Relaxed structures: Fm-3m YB12(110) on F-43m GaP(110)

1 cell of YB12(110) on 2 of GaP(110), with [1-10] along [001]; the film is strained by +2.6% and +2.6% in the plane and −0.5% along its normal. The learned potential PET-MAD placed the film on the substrate, for up to three pairs of terminations. DFT then relaxed up to 6 Å on each side of the interface, with the rest of the substrate held and the rest of the film rigid, and the same atoms of each slab alone.

The interface (48 B, 20 Ga, 20 P and 4 Y atoms), relaxed in r2SCAN+rVV10:
92
Lattice="0 5.4344 0 -7.6854 0 0 0 0 43.2" pbc="T T F"
P -3.849 1.202 7.479
P -0.006 1.202 7.479
Ga -5.77 2.338 8.08
Ga -1.927 2.338 8.08
Ga -3.843 0.001 9.529
Ga -0.001 0.001 9.529
P -5.766 4.078 9.615
P -1.924 4.078 9.615
P -3.843 1.336 11.506
P -0.001 1.336 11.506
Ga -5.763 2.704 11.544
Ga -1.92 2.704 11.544
Ga -3.843 0 13.442
Ga 0 0 13.442
P -5.764 4.076 13.442
P -1.921 4.076 13.442
P -3.843 1.359 15.364
P 0 1.359 15.364
Ga -5.764 2.717 15.364
Ga -1.921 2.717 15.364
Ga -3.843 0 17.285
Ga 0 0 17.285
P -5.764 4.076 17.285
P -1.921 4.076 17.285
P -3.843 1.359 19.206
P 0 1.359 19.206
Ga -5.764 2.717 19.206
Ga -1.921 2.717 19.206
Ga -7.653 0.003 21.131
Ga -3.876 0.003 21.131
P -1.922 4.115 21.084
P -5.765 4.059 21.156
Ga -1.923 2.602 22.848
P -7.656 1.364 23.051
P -3.874 1.364 23.051
Ga -5.765 2.781 23.137
P -1.923 3.875 24.73
Ga -3.589 0.008 24.968
Ga -0.258 0.008 24.968
P -5.766 4.296 25.131
Y -5.766 1.532 26.476
B -1.923 3.359 26.57
B -1.924 5.16 26.774
B -3.397 0.642 27.066
B -0.451 0.642 27.066
B -5.766 4.075 27.117
B -3.259 2.386 27.201
B -0.588 2.386 27.202
B -1.924 1.188 27.939
B -7.019 3.237 28.026
B -4.514 3.237 28.026
B -6.894 5.128 27.98
B -4.638 5.128 27.98
B -5.766 0.571 29.034
B -5.766 2.327 29.032
Y -1.923 4.066 28.995
B -1.924 1.311 29.673
B -7.097 3.224 29.795
B -4.435 3.225 29.794
B -7.085 5.03 29.791
B -4.448 5.031 29.791
B -3.207 0.452 30.607
B -0.642 0.451 30.606
B -3.187 2.293 30.59
B -0.659 2.292 30.591
B -5.766 4.145 30.687
Y -5.767 1.37 31.523
B -1.921 3.194 31.525
B -1.925 4.98 31.523
B -3.194 0.465 32.409
B -0.653 0.465 32.406
B -3.283 2.292 32.379
B -0.565 2.292 32.381
B -5.767 4.151 32.412
B -1.925 1.527 33.175
B -7.028 3.155 33.265
B -4.503 3.156 33.263
B -7.138 4.971 33.259
B -4.391 4.968 33.261
B -5.765 2.17 34.135
Y -1.922 4.083 34.076
B -5.767 0.39 34.264
B -1.925 1.689 34.917
B -7.272 5.026 35.078
B -4.256 5.033 35.085
B -6.828 3.115 35.177
B -4.707 3.115 35.174
B -3.483 2.037 35.584
B -0.367 2.037 35.598
B -5.763 4.528 35.568
B -2.829 0.472 35.74
B -1.012 0.475 35.744

The strained slab of Fm-3m YB12(110) alone (48 B and 4 Y atoms), relaxed in r2SCAN+rVV10:
52
Lattice="0 5.4344 0 -7.6854 0 0 0 0 22.4" pbc="T T F"
Y -5.767 1.367 6.491
B -1.923 0.126 6.69
B -1.924 2.634 6.696
B -5.766 4.125 7.138
B -3.378 2.266 7.247
B -0.467 2.273 7.248
B -3.373 0.485 7.255
B -0.476 0.492 7.255
B -1.924 1.376 8.127
B -6.917 3.182 8.058
B -4.618 3.178 8.053
B -6.947 5.014 8.079
B -4.584 5.009 8.083
Y -1.923 4.11 9.001
B -5.767 0.499 9.085
B -5.766 2.258 9.094
B -1.924 1.384 9.834
B -7.081 3.197 9.876
B -4.449 3.2 9.872
B -7.087 5.013 9.887
B -4.448 5.016 9.89
B -3.212 0.469 10.711
B -0.638 0.467 10.709
B -3.213 2.312 10.685
B -0.632 2.309 10.688
B -5.766 4.123 10.783
Y -5.768 1.369 11.613
B -1.922 3.193 11.615
B -1.926 4.979 11.613
B -3.195 0.464 12.499
B -0.654 0.464 12.496
B -3.284 2.291 12.469
B -0.565 2.291 12.471
B -5.768 4.151 12.502
B -1.926 1.526 13.265
B -7.139 4.97 13.349
B -7.029 3.154 13.355
B -4.504 3.155 13.354
B -4.391 4.968 13.351
B -5.766 2.169 14.225
Y -1.923 4.082 14.166
B -5.768 0.39 14.355
B -1.926 1.688 15.008
B -7.273 5.025 15.168
B -4.257 5.032 15.175
B -6.829 3.114 15.267
B -4.707 3.114 15.265
B -3.483 2.036 15.675
B -0.368 2.036 15.688
B -5.764 4.527 15.659
B -2.829 0.471 15.83
B -1.012 0.474 15.834

The interface (48 B, 20 Ga, 20 P and 4 Y atoms), relaxed in r2SCAN+rVV10:
92
Lattice="0 5.4344 0 -7.6854 0 0 0 0 43.2" pbc="T T F"
P -3.849 1.202 7.33
P -0.006 1.202 7.33
Ga -5.77 2.338 7.929
Ga -1.927 2.338 7.929
Ga -3.843 0.001 9.379
Ga -0.001 0.001 9.379
P -5.766 4.078 9.465
P -1.924 4.078 9.465
P -3.843 1.336 11.356
P -0.001 1.336 11.356
Ga -5.763 2.704 11.393
Ga -1.92 2.704 11.393
Ga -3.843 0 13.292
Ga 0 0 13.292
P -5.764 4.076 13.292
P -1.921 4.076 13.292
P -3.843 1.359 15.214
P 0 1.359 15.214
Ga -5.764 2.717 15.214
Ga -1.921 2.717 15.214
Ga -3.843 0 17.135
Ga 0 0 17.135
P -5.764 4.076 17.135
P -1.921 4.076 17.135
P -3.843 1.359 19.056
P 0 1.359 19.056
Ga -5.764 2.717 19.056
Ga -1.921 2.717 19.056
P -5.764 4.084 20.974
P -1.921 4.069 21.021
Ga -3.838 5.429 20.965
Ga -0.004 5.429 20.965
P -7.667 1.38 22.858
P -3.859 1.38 22.858
Ga -1.92 2.661 22.938
Ga -5.763 2.754 22.91
Ga -7.683 0.084 24.781
Ga -3.841 0.084 24.782
P -5.762 4.114 24.805
P -1.92 3.995 24.934
B -5.762 3.335 26.61
B -3.324 0.919 26.66
B -0.515 0.919 26.66
B -2.947 4.62 26.713
B -0.892 4.62 26.713
B -6.962 1.946 27.28
B -4.562 1.947 27.28
B -1.919 0.336 27.51
B -7.236 3.729 27.459
B -4.287 3.729 27.46
B -5.762 4.611 28.037
B -5.762 0.963 28.128
Y -1.919 2.717 28.285
B -1.919 0.231 29.235
B -6.969 1.919 29.157
B -4.555 1.919 29.157
B -7.044 3.751 29.197
B -4.48 3.752 29.197
B -3.305 1.05 30.02
B -0.533 1.05 30.02
B -3.254 4.671 30.042
B -0.585 4.671 30.041
B -5.762 2.888 30.078
B -1.919 1.901 30.794
B -1.919 3.742 30.828
Y -5.762 0.115 30.88
B -3.206 1.012 31.81
B -0.632 1.013 31.812
B -5.761 2.82 31.792
B -3.209 4.629 31.809
B -0.629 4.629 31.808
B -7.098 1.919 32.642
B -4.424 1.919 32.64
B -7.095 3.728 32.641
B -4.427 3.727 32.642
B -1.92 0.096 32.695
B -5.761 0.995 33.416
Y -1.919 2.819 33.395
B -5.764 4.657 33.42
B -1.915 0.087 34.452
B -6.977 1.892 34.46
B -4.544 1.893 34.456
B -6.968 3.759 34.465
B -4.557 3.761 34.464
B -3.302 0.984 35.3
B -0.53 0.981 35.309
B -5.761 2.816 35.283
B -3.312 4.676 35.301
B -0.523 4.674 35.307
B -1.917 1.87 35.739
B -1.921 3.793 35.726
Y -5.766 0.115 35.953

The strained slab of Fm-3m YB12(110) alone (48 B and 4 Y atoms), relaxed in r2SCAN+rVV10:
52
Lattice="0 5.4344 0 -7.6854 0 0 0 0 22.4" pbc="T T F"
B -2.824 1.087 6.547
B -1.009 1.087 6.547
B -3.375 4.95 6.667
B -0.457 4.951 6.667
B -5.759 2.551 6.788
B -6.974 3.84 7.149
B -4.544 3.84 7.149
B -7.287 1.982 7.228
B -4.231 1.982 7.227
B -1.917 5.33 7.475
B -5.759 1.141 7.888
B -5.759 4.811 8.02
Y -1.916 2.952 8.157
B -7.082 2.029 9.037
B -4.435 2.03 9.036
B -6.951 3.864 9.05
B -4.567 3.865 9.051
B -1.916 5.422 9.169
B -3.215 1.098 9.906
B -0.616 1.097 9.907
B -5.759 2.839 9.931
B -3.33 4.721 9.936
B -0.503 4.72 9.935
B -1.916 2.029 10.713
B -1.916 3.868 10.668
Y -5.759 0.227 10.762
B -3.203 1.113 11.698
B -0.63 1.113 11.7
B -5.759 2.921 11.679
B -3.206 4.729 11.697
B -0.627 4.73 11.695
B -7.095 2.02 12.529
B -4.421 2.019 12.528
B -7.092 3.829 12.528
B -4.424 3.828 12.53
B -1.918 0.197 12.582
B -5.758 1.095 13.303
Y -1.917 2.92 13.283
B -5.761 4.758 13.307
B -1.913 0.188 14.339
B -6.974 1.993 14.347
B -4.541 1.994 14.344
B -6.965 3.859 14.352
B -4.554 3.862 14.351
B -3.3 1.084 15.187
B -0.528 1.082 15.197
B -5.759 2.917 15.17
B -3.31 4.777 15.188
B -0.52 4.774 15.195
B -1.914 1.971 15.627
B -1.919 3.894 15.613
Y -5.763 0.216 15.841

The interface (48 B, 20 Ga, 20 P and 4 Y atoms), relaxed in r2SCAN+rVV10:
92
Lattice="0 5.4344 0 -7.6854 0 0 0 0 43.2" pbc="T T F"
P -3.849 1.202 6.9
P -0.006 1.202 6.9
Ga -5.77 2.338 7.5
Ga -1.927 2.338 7.5
Ga -3.843 0.001 8.949
Ga -0.001 0.001 8.949
P -5.766 4.078 9.035
P -1.924 4.078 9.035
P -3.843 1.336 10.926
P -0.001 1.336 10.926
Ga -5.763 2.704 10.964
Ga -1.92 2.704 10.964
Ga -3.843 0 12.862
Ga 0 0 12.862
P -5.764 4.076 12.862
P -1.921 4.076 12.862
P -3.843 1.359 14.784
P 0 1.359 14.784
Ga -5.764 2.717 14.784
Ga -1.921 2.717 14.784
Ga -3.843 0 16.705
Ga 0 0 16.705
P -5.764 4.076 16.705
P -1.921 4.076 16.705
P -3.843 1.359 18.626
P 0 1.359 18.626
Ga -5.764 2.717 18.626
Ga -1.921 2.717 18.626
P -1.957 4.1 20.51
Ga -7.652 5.372 20.486
Ga -3.876 0.054 20.608
P -5.725 4.057 20.59
P -7.618 1.46 22.255
Ga -1.949 2.581 22.293
Ga -5.715 2.795 22.609
P -3.887 1.296 22.652
Ga -7.609 0.095 24.031
P -1.978 4.073 24.061
P -5.949 4.04 24.674
Ga -3.918 5.355 24.767
B -1.182 5.109 25.614
B -1.272 3.313 25.686
B -2.49 0.564 26.233
B -7.534 4.164 26.214
B -2.302 2.235 26.502
Y -7.361 1.62 27.105
B -3.637 5.171 27.243
B -3.546 3.35 27.395
B -2.157 0.894 27.911
B -4.912 2.436 27.925
B -7.319 4.341 27.894
B -4.85 0.703 28.016
B -2.152 2.641 28.174
B -6.124 3.404 28.769
B -0.873 5.376 28.764
B -3.523 1.748 28.88
B -0.923 3.554 28.907
B -6.097 5.265 28.858
B -7.361 0.817 29.743
Y -3.532 4.403 29.747
B -7.359 2.573 29.755
B -3.521 1.719 30.6
B -6.045 3.543 30.565
B -6.1 5.348 30.65
B -0.987 5.292 30.573
B -0.925 3.482 30.684
B -4.82 2.621 31.429
B -4.845 0.814 31.492
B -2.194 0.792 31.487
B -2.185 2.601 31.509
B -7.374 4.417 31.521
Y -7.366 1.7 32.325
B -3.518 3.533 32.269
B -3.515 5.303 32.276
B -4.758 2.578 33.187
B -4.721 0.734 33.273
B -2.31 0.799 33.295
B -2.33 2.67 33.325
B -7.348 4.397 33.264
B -5.983 3.482 33.978
B -1.087 3.603 34.147
B -5.965 5.23 34.116
B -1.053 5.331 34.118
B -3.537 1.712 34.195
B -7.397 2.735 34.688
B -7.41 0.829 34.757
Y -3.582 4.471 34.986
B -6.194 3.825 35.71
B -6.399 0.018 35.917
B -3.896 1.748 35.851
B -5.106 2.725 36.206
B -5.24 1.054 36.36

The strained slab of Fm-3m YB12(110) alone (48 B and 4 Y atoms), relaxed in r2SCAN+rVV10:
52
Lattice="0 5.4344 0 -7.6854 0 0 0 0 24" pbc="T T F"
B -1.034 5.35 6.758
B -2.18 1.008 7.203
B -2.384 4.485 7.208
B -2.155 2.725 7.309
B -0.732 3.911 7.3
B -3.487 0.085 8.142
Y -7.374 1.688 8.057
B -3.486 3.558 8.069
B -4.856 0.844 8.839
B -4.745 2.647 8.887
B -2.095 0.91 9.04
B -7.523 4.179 8.96
B -2.297 2.656 9.165
B -6.037 3.514 9.735
B -6.167 5.363 9.705
B -0.887 5.387 9.815
B -3.541 1.591 9.879
B -1.115 3.574 10.008
B -7.366 2.661 10.639
B -7.345 0.853 10.692
Y -3.576 4.449 10.673
B -3.517 1.627 11.588
B -6.059 3.53 11.559
B -6.1 5.345 11.582
B -0.953 5.311 11.594
B -0.941 3.488 11.705
B -4.816 2.602 12.413
B -4.841 0.794 12.475
B -2.19 0.773 12.471
B -2.181 2.582 12.493
B -7.37 4.398 12.504
Y -7.362 1.681 13.309
B -3.514 3.514 13.252
B -3.511 5.284 13.259
B -4.754 2.559 14.171
B -7.344 4.378 14.247
B -4.717 0.715 14.256
B -2.306 0.78 14.279
B -2.326 2.651 14.309
B -5.979 3.463 14.961
B -1.083 3.584 15.13
B -5.962 5.211 15.1
B -1.049 5.312 15.101
B -3.533 1.693 15.178
B -7.406 0.81 15.74
B -7.393 2.716 15.671
Y -3.578 4.452 15.97
B -6.19 3.805 16.693
B -3.892 1.728 16.834
B -6.395 5.433 16.901
B -5.102 2.706 17.189
B -5.237 1.035 17.343
